Relaxed structures from a DFT study of Cu on Si's site at the Si core of the basal 90° Shockley partial in SiC (P63mc)

They can include metastable forms and reference structures, such as a clean host or a free molecule. Learned potentials proposed many of the starting structures, and made any amorphous part.

The defect in the dipole's cell (C448CuSi447, charge +1), relaxed in r2SCAN:
896
Lattice="19.5527 -20.1928 -1.5565 17.7566 20.1928 1.5522 0 0 12.3107" pbc="T T T"
Si 8.973 -2.384 -0.185
C 8.888 -5.499 -0.064
C 17.568 -17.965 -0.012
Si 19.363 -17.342 -0.007
C 19.449 -15.45 -0.009
Si 15.938 -14.79 -0.009
Si 21.24 -14.826 -0.01
C 15.969 -12.902 -0.01
C 21.281 -12.924 -0.012
Si 14.207 -12.267 -0.013
Si 19.511 -12.289 -0.011
Si 24.851 -12.317 -0.019
C 14.205 -10.395 -0.014
C 19.52 -10.397 -0.011
C 24.864 -10.405 -0.013
Si 12.43 -9.781 -0.016
Si 17.742 -9.764 -0.012
Si 23.082 -9.763 -0.011
Si 28.432 -9.772 -0.015
C 12.413 -7.909 -0.02
C 17.721 -7.872 -0.011
C 23.074 -7.852 -0.009
C 28.441 -7.843 -0.009
Si 8.882 -7.347 -0.037
Si 14.172 -7.277 -0.013
Si 19.49 -7.243 -0.009
Si 24.856 -7.211 -0.008
Si 30.233 -7.22 -0.013
C 14.132 -5.401 -0.009
C 19.439 -5.352 -0.007
C 24.83 -5.3 -0.003
C 30.259 -5.305 -0.014
Si 10.644 -4.883 -0.019
Si 5.405 -4.81 -0.021
Si 15.877 -4.746 -0.006
Si 21.203 -4.711 -0.008
Si 32.076 -4.7 -0.006
Si 26.619 -4.639 0.03
C 10.653 -3.053 -0.008
C 5.484 -2.924 -0.018
C 15.78 -2.854 0.002
C 21.094 -2.815 -0.011
C 32.156 -2.79 -0.007
Si 13.993 -2.252 0.004
Si 3.783 -2.238 0.012
Si 19.274 -2.2 -0.005
Si 24.673 -2.129 0.01
Si 30.371 -2.14 -0.014
C 13.794 -0.365 0.029
C 19.072 -0.314 -0.003
C 35.985 -0.303 -0.004
C 26.578 -2.714 0.083
C 4.045 -0.346 0.073
Si 5.927 0.243 0.125
Si 11.996 0.229 0.073
Si 27.214 0.548 0.417
Si 9.407 0.205 1.203
C 8.069 -3.025 1.362
Si 25.105 0.539 1.419
C 8.97 2.095 1.414
C 20.221 -17.981 1.536
Si 22.033 -17.364 1.539
C 22.115 -15.469 1.531
C 16.804 -15.43 1.528
Si 23.917 -14.855 1.523
Si 18.583 -14.807 1.529
C 13.326 -12.873 1.527
C 18.622 -12.912 1.528
C 23.951 -12.944 1.522
Si 16.857 -12.277 1.527
Si 22.176 -12.3 1.526
C 11.55 -10.4 1.523
C 16.86 -10.395 1.526
C 22.189 -10.399 1.528
C 27.539 -10.417 1.523
Si 9.773 -9.797 1.519
Si 15.085 -9.77 1.525
Si 20.408 -9.764 1.528
Si 25.759 -9.765 1.526
C 9.765 -7.935 1.509
C 15.064 -7.888 1.525
C 20.391 -7.864 1.53
C 25.761 -7.842 1.53
Si 11.53 -7.318 1.524
Si 16.825 -7.254 1.528
Si 22.167 -7.231 1.53
Si 27.548 -7.205 1.534
C 6.253 -5.453 1.516
C 11.51 -5.458 1.529
C 16.776 -5.368 1.532
C 22.121 -5.334 1.532
C 27.557 -5.286 1.545
Si 8.027 -4.873 1.456
Si 13.243 -4.783 1.53
Si 18.53 -4.726 1.532
Si 23.894 -4.685 1.531
Si 29.381 -4.673 1.537
C 2.879 -2.87 1.543
C 13.171 -2.893 1.542
C 18.422 -2.831 1.536
C 23.785 -2.787 1.529
C 29.452 -2.773 1.543
Si 6.368 -2.357 1.527
Si 11.397 -2.309 1.527
Si 16.617 -2.216 1.543
Si 21.95 -2.18 1.529
Si 33.108 -2.18 1.536
C 21.72 -0.294 1.519
C 33.339 -0.282 1.515
Si 19.915 0.328 1.534
Si 35.148 0.338 1.532
C 19.74 2.219 1.538
C 24.918 2.391 1.546
Si 5.177 2.794 1.546
Si 10.756 2.755 1.516
Si 16.165 2.821 1.546
Si 21.482 2.865 1.532
Si 31.857 2.902 1.549
C 5.245 4.694 1.537
C 10.691 4.657 1.532
C 16.076 4.711 1.542
C 21.405 4.748 1.539
C 31.92 4.784 1.544
Si 7.055 5.303 1.509
Si 12.473 5.313 1.54
Si 17.845 5.354 1.541
Si 23.152 5.409 1.54
Si 28.426 5.474 1.542
C 7.076 7.224 1.527
C 12.446 7.223 1.541
C 17.803 7.249 1.541
C 23.122 7.286 1.54
C 28.427 7.334 1.539
Si 10.656 7.848 1.538
Si 16.016 7.868 1.542
Si 21.344 7.89 1.54
Si 26.652 7.929 1.54
C 10.658 9.766 1.542
C 16.007 9.764 1.544
C 21.329 9.767 1.54
C 26.644 9.786 1.534
Si 14.229 10.4 1.544
Si 19.557 10.397 1.542
Si 24.866 10.389 1.536
C 14.248 12.308 1.547
C 19.569 12.288 1.545
C 24.865 12.255 1.534
Si 16.037 12.929 1.547
Si 21.344 12.901 1.542
C 21.384 14.782 1.544
Si 27.661 -2.113 1.598
C 11.159 -0.42 1.594
C 1.329 -0.317 1.554
C 16.409 -0.33 1.561
Si 3.142 0.302 1.57
Si 14.581 0.285 1.585
Si 29.936 0.396 1.553
C 3.345 2.192 1.553
C 14.393 2.178 1.551
C 30.086 2.29 1.56
Si 26.661 3.013 1.579
C 26.666 4.863 1.564
C 16.087 14.825 1.55
Si 17.885 15.45 1.551
C 17.991 17.347 1.557
Si 16.242 17.993 1.555
C 6.74 -0.522 1.76
C 28.19 -0.254 1.755
C 8.274 -0.525 2.472
Si 8.806 -2.355 2.906
Si 8.882 -7.334 3.044
C 8.877 -5.475 3.019
Si 10.617 -4.827 3.049
Si 24.682 -2.13 3.038
C 24.394 -0.243 2.996
Si 22.563 0.359 3.041
Si 7.941 2.716 2.973
C 7.953 4.638 3.027
C 17.565 -17.963 3.071
Si 19.36 -17.341 3.073
C 19.447 -15.449 3.069
Si 15.952 -14.774 3.067
Si 21.238 -14.825 3.068
C 15.977 -12.892 3.067
C 21.279 -12.923 3.065
Si 14.211 -12.266 3.066
Si 19.51 -12.288 3.067
Si 24.853 -12.319 3.059
C 14.208 -10.396 3.065
C 19.519 -10.396 3.067
C 24.865 -10.407 3.064
Si 12.433 -9.786 3.062
Si 17.742 -9.764 3.067
Si 23.083 -9.763 3.066
Si 28.433 -9.771 3.065
C 12.419 -7.919 3.058
C 17.721 -7.872 3.068
C 23.075 -7.851 3.068
C 28.441 -7.843 3.074
Si 14.174 -7.278 3.062
Si 19.49 -7.243 3.069
Si 24.856 -7.211 3.068
Si 30.232 -7.217 3.078
C 14.135 -5.402 3.064
C 19.438 -5.351 3.071
C 24.829 -5.298 3.068
C 30.258 -5.296 3.089
Si 5.405 -4.816 3.065
Si 15.877 -4.744 3.071
Si 21.203 -4.711 3.07
Si 32.082 -4.702 3.079
Si 26.618 -4.642 3.066
C 5.489 -2.938 3.074
C 10.574 -2.933 3.057
C 15.777 -2.851 3.079
C 21.093 -2.814 3.072
C 32.171 -2.802 3.087
C 26.567 -2.708 3.06
Si 3.777 -2.248 3.083
Si 13.984 -2.246 3.086
Si 19.275 -2.2 3.076
Si 30.403 -2.119 3.081
C 13.709 -0.364 3.141
C 3.962 -0.35 3.113
C 19.08 -0.314 3.077
C 35.982 -0.301 3.085
C 30.805 -0.246 3.05
Si 5.76 0.24 3.148
Si 0.491 0.321 3.099
Si 17.267 0.312 3.089
Si 32.555 0.367 3.073
C 6.064 2.129 3.069
C 11.668 2.12 3.087
C 17.086 2.204 3.083
C 22.363 2.245 3.077
C 32.709 2.258 3.08
C 27.534 2.388 3.118
Si 13.461 2.781 3.09
Si 18.839 2.842 3.078
Si 24.071 2.941 3.083
Si 34.484 2.875 3.08
Si 29.284 3.016 3.084
C 13.383 4.679 3.081
C 18.751 4.728 3.079
C 24.035 4.808 3.091
C 29.302 4.863 3.076
Si 9.76 5.275 3.066
Si 15.163 5.333 3.082
Si 20.508 5.374 3.078
Si 31.073 5.449 3.08
Si 25.781 5.466 3.089
C 9.758 7.203 3.076
C 15.126 7.237 3.082
C 20.468 7.261 3.079
C 25.77 7.325 3.082
Si 7.977 7.855 3.07
Si 13.336 7.857 3.082
Si 18.686 7.878 3.08
Si 23.994 7.911 3.08
Si 29.312 7.933 3.077
C 13.333 9.764 3.084
C 18.673 9.765 3.081
C 23.982 9.775 3.077
Si 11.553 10.411 3.083
Si 16.898 10.398 3.083
Si 22.21 10.394 3.079
C 11.567 12.335 3.088
C 16.915 12.298 3.086
C 22.214 12.273 3.08
Si 13.364 12.946 3.087
Si 18.696 12.919 3.085
Si 23.988 12.873 3.072
C 13.406 14.848 3.09
C 18.747 14.809 3.088
Si 20.533 15.429 3.086
Si 15.216 15.465 3.091
C 15.317 17.365 3.095
Si 18.901 17.979 3.098
Si 11.826 0.22 3.188
Si 27.87 0.578 3.39
Si 8.337 0.213 4.295
C 8.054 -3.004 4.496
Si 29.967 0.562 4.507
C 8.796 2.08 4.504
C 20.217 -17.979 4.613
Si 22.029 -17.361 4.614
C 22.113 -15.467 4.606
C 16.8 -15.432 4.607
Si 23.915 -14.854 4.598
Si 18.581 -14.808 4.608
C 13.325 -12.876 4.605
C 18.621 -12.913 4.607
C 23.95 -12.943 4.598
Si 16.857 -12.276 4.607
Si 22.176 -12.3 4.603
C 11.551 -10.401 4.601
C 16.86 -10.394 4.606
C 22.189 -10.399 4.605
C 27.538 -10.417 4.6
Si 9.774 -9.799 4.595
Si 15.085 -9.768 4.604
Si 20.408 -9.764 4.606
Si 25.759 -9.764 4.603
C 9.766 -7.938 4.582
C 15.064 -7.885 4.604
C 20.392 -7.862 4.607
C 25.758 -7.84 4.607
Si 11.529 -7.316 4.588
Si 16.825 -7.253 4.607
Si 22.169 -7.229 4.607
Si 27.542 -7.195 4.61
C 6.254 -5.459 4.597
C 11.508 -5.453 4.582
C 16.775 -5.368 4.61
C 22.127 -5.329 4.609
C 27.531 -5.261 4.618
Si 8.018 -4.864 4.556
Si 13.249 -4.794 4.603
Si 18.53 -4.726 4.611
Si 23.903 -4.68 4.606
Si 29.332 -4.618 4.611
C 2.881 -2.864 4.624
C 13.185 -2.914 4.614
C 18.421 -2.832 4.614
C 23.817 -2.768 4.602
C 29.322 -2.632 4.61
Si 11.416 -2.362 4.627
Si 6.372 -2.298 4.61
Si 16.619 -2.217 4.618
Si 21.963 -2.181 4.607
Si 33.113 -2.174 4.619
Si 27.375 -2.101 4.641
C 1.342 -0.317 4.648
C 16.422 -0.33 4.625
C 21.747 -0.294 4.599
C 33.338 -0.279 4.63
Si 14.606 0.287 4.641
Si 19.92 0.329 4.614
Si 35.143 0.34 4.63
Si 25.112 0.402 4.562
C 3.359 2.187 4.638
C 14.409 2.18 4.624
C 19.739 2.218 4.62
C 24.97 2.292 4.609
C 30.148 2.408 4.612
Si 10.687 2.682 4.6
Si 5.197 2.779 4.63
Si 16.172 2.824 4.622
Si 21.476 2.866 4.614
Si 26.669 3.011 4.621
Si 31.898 2.95 4.616
C 10.657 4.617 4.611
C 5.252 4.684 4.617
C 16.08 4.712 4.62
C 21.403 4.749 4.619
C 31.942 4.819 4.617
C 26.664 4.857 4.626
Si 7.062 5.289 4.589
Si 12.456 5.293 4.617
Si 17.847 5.355 4.619
Si 23.147 5.417 4.622
Si 28.428 5.471 4.619
C 7.078 7.216 4.605
C 12.438 7.212 4.618
C 17.804 7.25 4.619
C 23.119 7.29 4.621
C 28.427 7.332 4.617
Si 10.653 7.848 4.615
Si 16.017 7.869 4.62
Si 21.342 7.892 4.619
Si 26.651 7.93 4.618
C 10.658 9.766 4.62
C 16.008 9.764 4.621
C 21.328 9.768 4.618
C 26.644 9.786 4.611
Si 14.23 10.402 4.622
Si 19.556 10.397 4.62
Si 24.867 10.392 4.614
C 14.248 12.31 4.626
C 19.568 12.287 4.623
C 24.866 12.26 4.61
Si 16.037 12.929 4.626
Si 21.343 12.9 4.62
C 16.088 14.825 4.629
C 21.383 14.781 4.622
Si 17.885 15.451 4.629
C 17.992 17.35 4.636
Si 16.242 17.994 4.636
C 6.59 -0.403 4.69
C 26.847 -0.259 4.661
Si 3.169 0.297 4.671
C 11.028 -0.532 4.837
C 9.484 -0.553 5.513
Si 8.973 -2.384 5.97
C 17.558 -17.965 6.15
C 19.446 -15.451 6.148
Si 15.937 -14.789 6.144
Si 21.238 -14.827 6.146
C 15.97 -12.901 6.143
C 21.28 -12.924 6.144
Si 14.209 -12.264 6.144
Si 19.51 -12.289 6.145
Si 24.851 -12.317 6.137
C 14.206 -10.393 6.142
C 19.519 -10.397 6.145
C 24.863 -10.405 6.142
Si 12.43 -9.781 6.14
Si 17.742 -9.764 6.145
Si 23.081 -9.764 6.144
Si 28.432 -9.77 6.14
C 12.412 -7.909 6.135
C 17.721 -7.871 6.146
C 23.073 -7.853 6.146
C 28.439 -7.839 6.147
Si 8.882 -7.347 6.119
Si 14.172 -7.277 6.143
Si 19.49 -7.243 6.147
Si 24.853 -7.214 6.147
Si 30.229 -7.211 6.142
C 8.888 -5.5 6.092
C 14.132 -5.401 6.147
C 19.44 -5.351 6.149
C 30.249 -5.286 6.141
Si 10.644 -4.883 6.136
Si 5.405 -4.81 6.135
Si 15.877 -4.746 6.149
Si 21.204 -4.711 6.148
Si 32.069 -4.688 6.147
C 10.653 -3.053 6.147
C 5.484 -2.924 6.138
C 21.098 -2.813 6.148
C 32.138 -2.777 6.145
Si 30.348 -2.102 6.141
C 24.363 -0.259 6.141
C 30.601 -0.202 6.127
Si 32.469 0.383 6.146
C 11.695 2.121 6.143
Si 7.952 2.72 6.092
Si 24.094 2.929 6.138
C 7.957 4.641 6.127
Si 9.76 5.278 6.145
Si 7.977 7.855 6.147
Si 19.358 -17.343 6.152
C 24.824 -5.302 6.151
Si 26.61 -4.649 6.171
C 15.78 -2.855 6.157
C 26.547 -2.725 6.206
Si 13.992 -2.252 6.159
Si 3.783 -2.238 6.168
Si 19.276 -2.201 6.153
Si 24.67 -2.152 6.166
C 13.793 -0.365 6.183
C 4.046 -0.346 6.229
C 19.08 -0.314 6.158
C 35.981 -0.302 6.167
Si 11.996 0.229 6.227
Si 0.482 0.323 6.177
Si 17.256 0.311 6.168
Si 22.537 0.363 6.152
Si 27.401 0.578 6.183
C 6.095 2.139 6.185
C 17.083 2.203 6.164
C 22.376 2.247 6.154
C 32.688 2.263 6.159
C 27.532 2.386 6.151
Si 13.472 2.793 6.154
Si 18.839 2.841 6.16
Si 34.474 2.873 6.162
Si 29.292 2.996 6.151
C 13.387 4.686 6.156
C 18.751 4.727 6.159
C 24.043 4.794 6.155
C 29.297 4.849 6.158
Si 15.165 5.337 6.157
Si 20.508 5.373 6.158
Si 31.07 5.445 6.156
Si 25.787 5.463 6.162
C 9.759 7.206 6.153
C 15.127 7.238 6.158
C 20.468 7.261 6.158
C 25.771 7.324 6.155
Si 13.336 7.856 6.156
Si 18.686 7.878 6.159
Si 23.995 7.911 6.157
Si 29.312 7.933 6.156
C 13.334 9.763 6.159
C 18.673 9.765 6.16
C 23.983 9.775 6.154
Si 11.555 10.409 6.161
Si 16.898 10.398 6.161
Si 22.21 10.394 6.157
C 11.571 12.329 6.167
C 16.915 12.298 6.164
C 22.215 12.272 6.157
Si 13.365 12.946 6.167
Si 18.697 12.919 6.163
Si 23.989 12.87 6.152
C 13.409 14.848 6.173
C 18.747 14.81 6.167
Si 20.534 15.431 6.165
Si 15.217 15.466 6.17
C 15.319 17.366 6.176
Si 18.902 17.98 6.179
Si 5.927 0.243 6.28
Si 9.407 0.204 7.358
C 8.069 -3.025 7.518
Si 8.027 -4.873 7.612
C 27.963 -0.272 7.62
C 8.969 2.094 7.569
C 20.219 -17.982 7.692
Si 22.032 -17.365 7.694
C 22.114 -15.469 7.686
C 16.794 -15.433 7.685
Si 23.916 -14.856 7.679
Si 18.577 -14.809 7.685
C 13.331 -12.871 7.682
C 18.619 -12.914 7.683
C 23.95 -12.944 7.678
Si 16.854 -12.28 7.683
Si 22.176 -12.3 7.682
C 11.551 -10.402 7.679
C 16.859 -10.397 7.683
C 22.189 -10.399 7.683
C 27.538 -10.416 7.678
Si 9.773 -9.8 7.675
Si 15.085 -9.77 7.682
Si 20.408 -9.765 7.684
Si 25.759 -9.764 7.681
C 9.765 -7.937 7.665
C 15.064 -7.888 7.681
C 20.391 -7.864 7.685
C 25.759 -7.841 7.685
Si 11.53 -7.319 7.68
Si 16.825 -7.254 7.684
Si 22.167 -7.232 7.686
Si 27.545 -7.2 7.69
C 6.254 -5.453 7.671
C 11.509 -5.459 7.684
C 16.776 -5.369 7.688
C 22.122 -5.335 7.688
C 27.547 -5.276 7.698
Si 13.243 -4.783 7.685
Si 18.53 -4.727 7.688
Si 23.895 -4.689 7.691
Si 29.365 -4.658 7.692
C 2.879 -2.87 7.699
C 13.17 -2.893 7.697
C 18.421 -2.833 7.691
C 23.794 -2.786 7.694
C 29.414 -2.744 7.694
Si 6.369 -2.357 7.683
Si 11.397 -2.309 7.682
Si 16.616 -2.216 7.698
Si 21.955 -2.185 7.692
Si 33.087 -2.174 7.692
Si 27.597 -2.116 7.703
C 11.159 -0.42 7.749
C 1.331 -0.317 7.712
C 16.406 -0.331 7.715
C 21.739 -0.296 7.694
C 33.295 -0.276 7.69
Si 3.143 0.301 7.726
Si 14.58 0.285 7.739
Si 19.918 0.328 7.699
Si 35.128 0.34 7.699
Si 25.061 0.52 7.655
Si 29.81 0.46 7.694
C 3.345 2.192 7.709
C 14.392 2.178 7.706
C 19.748 2.219 7.698
C 24.974 2.341 7.69
C 30.068 2.32 7.695
Si 5.178 2.794 7.702
Si 10.756 2.755 7.671
Si 16.164 2.821 7.702
Si 21.489 2.868 7.697
Si 31.846 2.91 7.695
Si 26.713 3.008 7.737
C 5.245 4.694 7.692
C 10.69 4.657 7.687
C 16.075 4.711 7.697
C 21.409 4.748 7.697
C 31.918 4.79 7.696
C 26.667 4.861 7.69
Si 7.055 5.303 7.665
Si 12.473 5.313 7.695
Si 17.844 5.355 7.697
Si 23.158 5.403 7.7
Si 28.432 5.473 7.701
C 7.076 7.224 7.683
C 12.445 7.224 7.696
C 17.802 7.249 7.697
C 23.125 7.281 7.697
C 28.429 7.334 7.694
Si 10.655 7.848 7.694
Si 16.015 7.869 7.698
Si 21.346 7.888 7.696
Si 26.653 7.925 7.696
C 10.657 9.767 7.698
C 16.007 9.764 7.7
C 21.33 9.765 7.696
C 26.645 9.784 7.689
Si 14.229 10.4 7.7
Si 19.558 10.396 7.698
Si 24.868 10.389 7.692
C 14.248 12.309 7.705
C 19.57 12.287 7.7
C 24.865 12.255 7.689
Si 16.037 12.93 7.704
Si 21.345 12.901 7.697
C 16.087 14.826 7.708
C 21.385 14.782 7.699
Si 17.884 15.45 7.707
C 17.99 17.348 7.715
Si 16.24 17.995 7.715
C 6.741 -0.522 7.915
C 8.275 -0.525 8.627
Si 8.806 -2.355 9.061
Si 7.941 2.716 9.128
C 17.555 -17.965 9.223
Si 19.355 -17.342 9.226
C 19.444 -15.45 9.224
Si 15.939 -14.786 9.225
Si 21.236 -14.826 9.223
C 15.971 -12.9 9.223
C 21.278 -12.924 9.221
Si 14.209 -12.268 9.223
Si 19.508 -12.289 9.222
Si 24.853 -12.319 9.214
C 14.207 -10.398 9.222
C 19.519 -10.397 9.223
C 24.865 -10.406 9.22
Si 12.433 -9.787 9.218
Si 17.741 -9.766 9.222
Si 23.083 -9.763 9.222
Si 28.432 -9.77 9.22
C 12.419 -7.92 9.213
C 17.72 -7.873 9.223
C 23.076 -7.851 9.224
C 28.439 -7.84 9.228
Si 8.882 -7.335 9.199
Si 14.174 -7.279 9.218
Si 19.489 -7.244 9.224
Si 24.858 -7.21 9.225
Si 30.23 -7.215 9.23
C 8.877 -5.475 9.175
C 14.135 -5.402 9.22
C 19.438 -5.353 9.227
C 24.834 -5.296 9.227
C 30.251 -5.295 9.238
Si 5.405 -4.816 9.22
Si 10.617 -4.827 9.204
Si 15.876 -4.744 9.226
Si 21.203 -4.714 9.227
Si 32.07 -4.695 9.232
Si 26.623 -4.631 9.234
C 5.49 -2.939 9.229
C 10.574 -2.933 9.212
C 15.776 -2.851 9.234
C 21.093 -2.818 9.228
C 32.142 -2.786 9.237
C 26.585 -2.687 9.235
Si 3.778 -2.248 9.238
Si 13.983 -2.246 9.241
Si 19.273 -2.202 9.231
Si 24.704 -2.15 9.215
Si 30.353 -2.131 9.242
C 19.07 -0.316 9.229
C 24.47 -0.257 9.203
C 35.978 -0.302 9.237
C 30.63 -0.231 9.217
Si 17.262 0.311 9.242
Si 22.575 0.362 9.227
Si 32.483 0.38 9.23
C 6.065 2.129 9.224
C 11.668 2.12 9.242
C 17.085 2.204 9.237
C 22.39 2.244 9.233
C 32.673 2.26 9.238
C 27.539 2.477 9.246
Si 13.46 2.781 9.245
Si 18.839 2.843 9.234
Si 34.465 2.873 9.237
Si 29.247 3.012 9.232
C 7.953 4.638 9.182
C 13.382 4.679 9.236
C 18.751 4.729 9.234
C 24.051 4.788 9.241
C 29.314 4.868 9.236
Si 9.759 5.275 9.221
Si 15.162 5.334 9.237
Si 20.509 5.374 9.234
Si 25.8 5.446 9.249
Si 31.07 5.45 9.235
C 9.758 7.204 9.231
C 15.125 7.237 9.237
C 20.468 7.261 9.234
C 25.776 7.313 9.237
Si 7.977 7.856 9.225
Si 13.335 7.857 9.237
Si 18.686 7.878 9.235
Si 24 7.906 9.234
Si 29.314 7.929 9.235
C 13.332 9.765 9.239
C 18.673 9.765 9.237
C 23.985 9.772 9.231
Si 11.552 10.413 9.237
Si 16.899 10.399 9.238
Si 22.212 10.392 9.234
C 11.565 12.34 9.241
C 16.916 12.298 9.241
C 22.216 12.272 9.235
Si 18.697 12.918 9.24
Si 23.989 12.872 9.228
Si 13.361 12.95 9.242
C 18.747 14.809 9.244
C 13.4 14.856 9.244
Si 20.534 15.428 9.241
Si 15.211 15.469 9.246
C 15.303 17.372 9.25
C 3.965 -0.35 9.268
C 13.708 -0.364 9.296
Si 5.761 0.239 9.304
Si 11.825 0.22 9.343
Si 0.49 0.321 9.253
Si 24.113 2.92 9.261
Si 18.901 17.979 9.254
Cu 27.795 0.535 9.469
Si 8.338 0.213 10.45
Si 9.774 -9.8 10.75
C 9.766 -7.939 10.737
Si 11.529 -7.316 10.743
C 11.508 -5.453 10.737
Si 8.018 -4.864 10.711
C 8.055 -3.004 10.652
C 21.723 -0.299 10.743
Si 29.909 0.533 10.737
C 8.796 2.08 10.659
Si 7.062 5.289 10.744
C 20.218 -17.98 10.764
Si 22.03 -17.361 10.767
C 22.113 -15.467 10.76
C 16.797 -15.435 10.763
Si 23.916 -14.854 10.753
Si 18.579 -14.81 10.764
C 13.323 -12.883 10.762
C 18.619 -12.914 10.762
C 23.95 -12.943 10.753
Si 16.855 -12.28 10.762
Si 22.176 -12.3 10.758
C 11.551 -10.402 10.756
C 16.859 -10.397 10.761
C 22.189 -10.399 10.76
C 27.538 -10.418 10.755
Si 15.085 -9.769 10.76
Si 20.408 -9.764 10.761
Si 25.759 -9.764 10.759
C 15.063 -7.886 10.759
C 20.393 -7.862 10.763
C 25.759 -7.84 10.764
Si 16.825 -7.254 10.762
Si 22.17 -7.23 10.763
Si 27.542 -7.194 10.768
C 6.254 -5.459 10.752
C 16.774 -5.369 10.765
C 22.128 -5.331 10.765
C 27.533 -5.261 10.78
Si 13.249 -4.794 10.759
Si 18.529 -4.727 10.766
Si 23.906 -4.682 10.766
Si 29.338 -4.631 10.774
C 2.881 -2.864 10.778
C 13.185 -2.914 10.769
C 18.419 -2.834 10.768
C 23.821 -2.777 10.761
C 29.341 -2.675 10.78
Si 11.416 -2.362 10.782
Si 6.372 -2.298 10.765
Si 16.617 -2.217 10.773
Si 21.964 -2.183 10.762
Si 33.104 -2.178 10.768
Si 27.436 -2.073 10.836
C 6.59 -0.403 10.845
C 1.345 -0.318 10.8
C 16.419 -0.331 10.779
C 33.313 -0.281 10.761
Si 3.171 0.297 10.825
Si 14.604 0.287 10.796
Si 19.911 0.327 10.761
Si 35.133 0.338 10.772
Si 25.257 0.405 10.77
C 3.36 2.187 10.792
C 14.408 2.18 10.779
C 19.742 2.218 10.769
C 24.996 2.285 10.784
C 30.082 2.36 10.783
Si 10.687 2.682 10.755
Si 5.198 2.779 10.785
Si 16.171 2.824 10.776
Si 21.483 2.866 10.77
Si 31.861 2.928 10.78
Si 26.709 2.975 10.789
C 10.657 4.617 10.766
C 5.252 4.684 10.772
C 16.08 4.713 10.774
C 21.407 4.749 10.77
C 26.671 4.846 10.799
C 31.922 4.799 10.777
Si 12.455 5.293 10.772
Si 17.847 5.356 10.773
Si 23.153 5.413 10.772
Si 28.43 5.46 10.78
C 7.079 7.216 10.76
C 12.437 7.213 10.774
C 17.804 7.25 10.774
C 23.122 7.288 10.771
C 28.43 7.327 10.776
Si 10.653 7.849 10.77
Si 16.016 7.869 10.775
Si 21.344 7.89 10.773
Si 26.655 7.922 10.775
C 10.657 9.768 10.774
C 16.007 9.765 10.776
C 21.329 9.767 10.773
C 26.644 9.78 10.767
Si 14.229 10.402 10.777
Si 19.557 10.397 10.776
Si 24.869 10.389 10.769
C 14.247 12.312 10.779
C 19.569 12.287 10.778
C 24.866 12.259 10.766
Si 16.037 12.931 10.78
Si 21.344 12.899 10.775
C 16.086 14.827 10.782
C 21.384 14.78 10.777
Si 17.884 15.451 10.783
C 17.989 17.351 10.79
Si 16.237 17.995 10.789
C 11.029 -0.532 10.993
C 27.092 -0.261 11.061
C 9.485 -0.553 11.669
C 24.31 -0.262 12.248
Si 7.952 2.72 12.247
C 30.624 -0.236 12.264
Si 0.484 0.322 12.325
Si 17.254 0.311 12.321
Si 22.542 0.35 12.278
Si 32.491 0.374 12.294
C 6.095 2.139 12.341
C 11.695 2.121 12.298
C 17.082 2.203 12.317
C 22.37 2.243 12.301
C 32.681 2.256 12.312
Si 13.472 2.793 12.309
Si 18.838 2.841 12.312
Si 24.087 2.937 12.3
Si 34.471 2.87 12.316
Si 29.252 2.963 12.347
C 7.957 4.641 12.282
C 13.387 4.686 12.311
C 18.751 4.727 12.312
C 24.039 4.804 12.305
C 29.294 4.829 12.324
Si 9.76 5.278 12.301
Si 15.165 5.337 12.312
Si 20.509 5.373 12.311
Si 31.06 5.434 12.318
Si 25.789 5.455 12.322
C 9.759 7.206 12.308
C 15.127 7.238 12.313
C 20.468 7.261 12.312
C 25.772 7.32 12.316
Si 7.977 7.855 12.302
Si 13.336 7.856 12.311
Si 18.686 7.878 12.313
Si 23.997 7.908 12.311
Si 29.312 7.931 12.312
C 13.334 9.762 12.314
C 18.673 9.765 12.314
C 23.983 9.774 12.308
Si 11.555 10.408 12.314
Si 16.898 10.399 12.316
Si 22.211 10.393 12.312
C 11.571 12.327 12.318
C 16.915 12.298 12.318
C 22.215 12.272 12.313
Si 13.364 12.946 12.319
Si 18.697 12.919 12.317
Si 23.989 12.869 12.307
C 18.747 14.81 12.32
C 13.407 14.85 12.322
Si 20.534 15.431 12.319
Si 15.215 15.466 12.323
C 15.314 17.368 12.327
Si 18.903 17.98 12.332
C 27.514 2.367 12.383
